Relaxed structures: InAlTe3

Films of InAlTe3 with (010) faces were cut to different thicknesses. Each has the bulk's composition, and bare surfaces. Indices refer to the conventional cell of the ordered crystal (Cc). The in-plane lattice was held at the bulk's, and all atoms relaxed.

The (010) surface of InAlTe3 (Cc), 6.4 Å film, relaxed in HSE06:
10
Lattice="7.381 0.0396 0 -2.1228 7.1609 0 0 0 17.6378" pbc="T T F"
Te -0.799 6.248 6.441
Te 3.936 2.694 6.454
Al 6.017 3.933 7.152
Te 2.69 6.41 8.583
In 2.792 3.569 8.831
In -1.96 7.13 8.807
Te 0.061 2.81 9.055
Al 3.388 0.333 10.485
Te 3.953 2.687 11.197
Te -0.816 6.255 11.184

The (010) surface of InAlTe3 (Cc), 6.4 Å film, relaxed in PBEsol:
10
Lattice="7.3081 0.0014 0 -2.1381 7.046 0 0 0 17.6378" pbc="T T F"
Te 3.898 2.547 6.492
Te -0.755 6.158 6.487
Al 5.925 3.839 7.285
Te 2.591 6.321 8.377
In 2.716 3.514 8.821
In -2.007 7.036 8.816
Te 0.006 2.797 9.261
Al 3.34 0.316 10.353
Te -0.825 6.069 11.145
Te 3.968 2.636 11.15

The (010) surface of InAlTe3 (Cc), 6.4 Å film, relaxed in r2SCAN:
10
Lattice="7.3991 0.0288 0 -2.1384 7.1615 0 0 0 17.6378" pbc="T T F"
Te 3.939 2.683 6.446
Te -0.81 6.252 6.43
Al 6.027 3.922 7.139
Te 2.686 6.407 8.591
In 2.798 3.56 8.831
In -1.971 7.127 8.807
Te 0.055 2.812 9.047
Al 3.396 0.327 10.499
Te 3.959 2.686 11.208
Te -0.83 6.249 11.192

The (010) surface of InAlTe3 (Cc), 6.4 Å film, relaxed in r2SCAN+D3(BJ)-ATM:
10
Lattice="7.3585 0.0125 0 -2.1422 7.1044 0 0 0 17.6378" pbc="T T F"
Te 3.904 2.632 6.446
Te -0.806 6.215 6.431
Al 5.988 3.872 7.143
Te 2.647 6.355 8.564
In 2.776 3.523 8.829
In -1.975 7.069 8.809
Te 0.039 2.797 9.073
Al 3.38 0.313 10.494
Te 3.944 2.669 11.207
Te -0.846 6.178 11.192

The (010) surface of InAlTe3 (Cc), 12.9 Å film, relaxed in HSE06:
20
Lattice="7.381 0.0396 0 -2.1228 7.1609 0 0 0 24.0721" pbc="T T F"
Te 3.875 2.754 6.253
Te -0.791 6.276 6.474
Al 5.951 3.936 7.03
Te 2.586 6.408 8.647
In 2.781 3.53 8.687
In -2.101 7.157 8.746
Te 0.026 2.824 8.908
Al 3.753 0.217 10.931
Te 3.966 2.753 11.036
Te -0.782 6.213 11.092
Te 0.276 2.734 13.036
Te 2.908 6.233 12.98
Al 0.062 0.197 13.141
Te 3.716 2.844 15.164
In 1.589 7.176 15.326
In -0.909 3.511 15.385
Te -1.105 6.388 15.425
Al 2.26 3.916 17.042
Te 2.899 6.296 17.598
Te 0.185 2.735 17.819

The (010) surface of InAlTe3 (Cc), 12.9 Å film, relaxed in PBEsol:
20
Lattice="7.3081 0.0014 0 -2.1381 7.046 0 0 0 24.0721" pbc="T T F"
Te 3.817 2.619 6.339
Te -0.745 6.193 6.615
Al 5.861 3.824 7.184
Te 2.477 6.327 8.572
In 2.706 3.474 8.74
In 5.174 7.03 8.863
Te -0.024 2.799 9.128
Al 3.724 0.2 10.907
Te 3.97 2.741 11.077
Te -0.792 6.027 11.16
Te 2.862 6.028 12.912
Te 0.316 2.74 12.995
Al 0.07 0.199 13.165
Te 3.631 2.799 14.944
In 1.52 7.03 15.209
In -0.948 3.473 15.332
Te -1.177 6.326 15.5
Al 2.207 3.823 16.889
Te 2.909 6.194 17.457
Te 0.162 2.619 17.733

The (010) surface of InAlTe3 (Cc), 12.9 Å film, relaxed in r2SCAN:
20
Lattice="7.3991 0.0288 0 -2.1384 7.1615 0 0 0 24.0721" pbc="T T F"
Te 3.881 2.735 6.251
Te -0.809 6.283 6.46
Al 5.96 3.926 7.016
Te 2.58 6.407 8.637
In 2.788 3.526 8.689
In -2.115 7.157 8.745
Te 0.021 2.83 8.899
Al 3.764 0.209 10.931
Te 3.972 2.751 11.048
Te -0.793 6.201 11.093
Te 0.272 2.736 13.024
Te 2.907 6.215 12.979
Al 0.064 0.195 13.141
Te 3.721 2.844 15.173
In 1.585 7.171 15.327
In -0.912 3.512 15.383
Te -1.12 6.393 15.435
Al 2.26 3.912 17.056
Te 2.891 6.298 17.612
Te 0.181 2.721 17.821

The (010) surface of InAlTe3 (Cc), 12.9 Å film, relaxed in r2SCAN+D3(BJ)-ATM:
20
Lattice="7.3585 0.0125 0 -2.1422 7.1044 0 0 0 24.0721" pbc="T T F"
Te 3.846 2.678 6.286
Te -0.811 6.247 6.48
Al 5.92 3.877 7.048
Te 2.544 6.357 8.638
In 2.763 3.491 8.718
In -2.114 7.101 8.77
Te 0.004 2.818 8.955
Al 3.745 0.197 10.937
Te 3.955 2.733 11.074
Te -0.802 6.123 11.104
Te 0.276 2.727 12.998
Te 2.877 6.13 12.968
Al 0.066 0.191 13.135
Te 3.683 2.824 15.117
In 1.565 7.107 15.302
In -0.917 3.484 15.354
Te -1.135 6.351 15.434
Al 2.241 3.871 17.024
Te 2.869 6.253 17.593
Te 0.167 2.672 17.786

The (010) surface of InAlTe3 (Cc), 19.3 Å film, relaxed in HSE06:
30
Lattice="7.381 0.0396 0 -2.1228 7.1609 0 0 0 30.5064" pbc="T T F"
Te 3.864 2.757 6.18
Te -0.808 6.283 6.38
Al 5.939 3.944 6.948
In 2.771 3.542 8.613
Te 2.569 6.417 8.553
In 0.005 0.006 8.651
Te 0.014 2.833 8.827
Al 3.739 0.223 10.84
Te 3.949 2.758 10.963
Te -0.799 6.224 10.996
Te 2.888 6.23 12.881
Al 0.031 0.196 13.04
Te 0.292 2.733 12.99
Te 3.636 2.844 15.185
In -1.02 3.552 15.248
Te -1.116 6.405 15.322
In 1.609 7.153 15.258
Al 2.66 3.796 17.467
Te 2.922 6.333 17.517
Te 0.259 2.63 17.625
Te 3.953 2.663 19.51
Te -0.803 6.318 19.543
Al -1.013 3.784 19.667
Te 2.643 6.433 21.679
In 2.635 3.606 21.855
In -1.981 7.103 21.894
Te -0.06 2.816 21.953
Al 3.31 0.344 23.558
Te 3.944 2.723 24.127
Te -0.888 6.318 24.326

The (010) surface of InAlTe3 (Cc), 19.3 Å film, relaxed in PBEsol:
30
Lattice="7.3081 0.0014 0 -2.1381 7.046 0 0 0 30.5064" pbc="T T F"
Te 3.801 2.616 6.363
Te -0.765 6.194 6.592
Al 5.849 3.829 7.186
Te 2.461 6.331 8.565
In 2.695 3.482 8.762
In 5.159 7.038 8.839
Te -0.039 2.802 9.132
Al 3.71 0.202 10.902
Te 3.95 2.74 11.101
Te -0.81 6.032 11.135
Te 2.837 6.029 12.909
Te 0.331 2.74 13.017
Al 0.04 0.198 13.129
Te 3.544 2.822 15.049
In 1.542 7.033 15.235
In -1.043 3.509 15.271
Te -1.179 6.344 15.457
Al 2.625 3.721 17.378
Te 2.916 6.264 17.489
Te 0.252 2.505 17.598
Te 3.914 2.51 19.372
Te -0.773 6.263 19.406
Al -1.013 3.725 19.604
Te 2.546 6.326 21.374
In 2.574 3.514 21.667
In -2.028 7.004 21.744
Te -0.124 2.807 21.941
Al 3.264 0.306 23.321
Te 3.958 2.671 23.914
Te -0.923 6.138 24.144

The (010) surface of InAlTe3 (Cc), 19.3 Å film, relaxed in r2SCAN:
30
Lattice="7.3991 0.0288 0 -2.1384 7.1615 0 0 0 30.5064" pbc="T T F"
Te 3.87 2.737 6.18
Te -0.826 6.29 6.365
Al 5.949 3.934 6.936
Te 2.564 6.415 8.544
In 0.007 0.005 8.65
In 2.778 3.536 8.616
Te 0.01 2.838 8.82
Al 3.751 0.214 10.84
Te 3.957 2.753 10.976
Te -0.81 6.212 10.998
Te 2.887 6.212 12.882
Al 0.032 0.196 13.038
Te 0.285 2.739 12.978
Te 3.637 2.846 15.176
In -1.027 3.556 15.247
Te -1.131 6.413 15.33
In 1.603 7.151 15.26
Al 2.662 3.791 17.468
Te 2.916 6.334 17.529
Te 0.256 2.617 17.625
Te 3.958 2.645 19.509
Te -0.812 6.32 19.531
Al -1.018 3.78 19.666
Te 2.641 6.433 21.687
In 2.638 3.6 21.857
In -1.99 7.103 21.89
Te -0.067 2.82 21.963
Al 3.319 0.339 23.57
Te 3.943 2.724 24.141
Te -0.898 6.304 24.327

The (010) surface of InAlTe3 (Cc), 19.3 Å film, relaxed in r2SCAN+D3(BJ)-ATM:
30
Lattice="7.3585 0.0125 0 -2.1422 7.1044 0 0 0 30.5064" pbc="T T F"
Te 3.835 2.68 6.248
Te -0.827 6.252 6.418
Al 5.909 3.884 7
Te 2.527 6.362 8.576
In 0.011 0.004 8.707
In 2.753 3.499 8.679
Te -0.008 2.825 8.909
Al 3.732 0.2 10.878
Te 3.939 2.734 11.036
Te -0.82 6.134 11.041
Te 2.857 6.128 12.904
Te 0.29 2.733 12.977
Al 0.034 0.195 13.063
Te 3.602 2.828 15.145
In -1.028 3.532 15.243
In 1.58 7.09 15.264
Te -1.148 6.374 15.361
Al 2.642 3.754 17.443
Te 2.898 6.291 17.53
Te 0.249 2.569 17.602
Te 3.93 2.588 19.466
Te -0.811 6.28 19.47
Al -1.018 3.746 19.628
Te 2.6 6.383 21.597
In 2.619 3.563 21.799
In -1.997 7.045 21.827
Te -0.081 2.804 21.93
Al 3.301 0.325 23.506
Te 3.923 2.706 24.088
Te -0.915 6.225 24.258
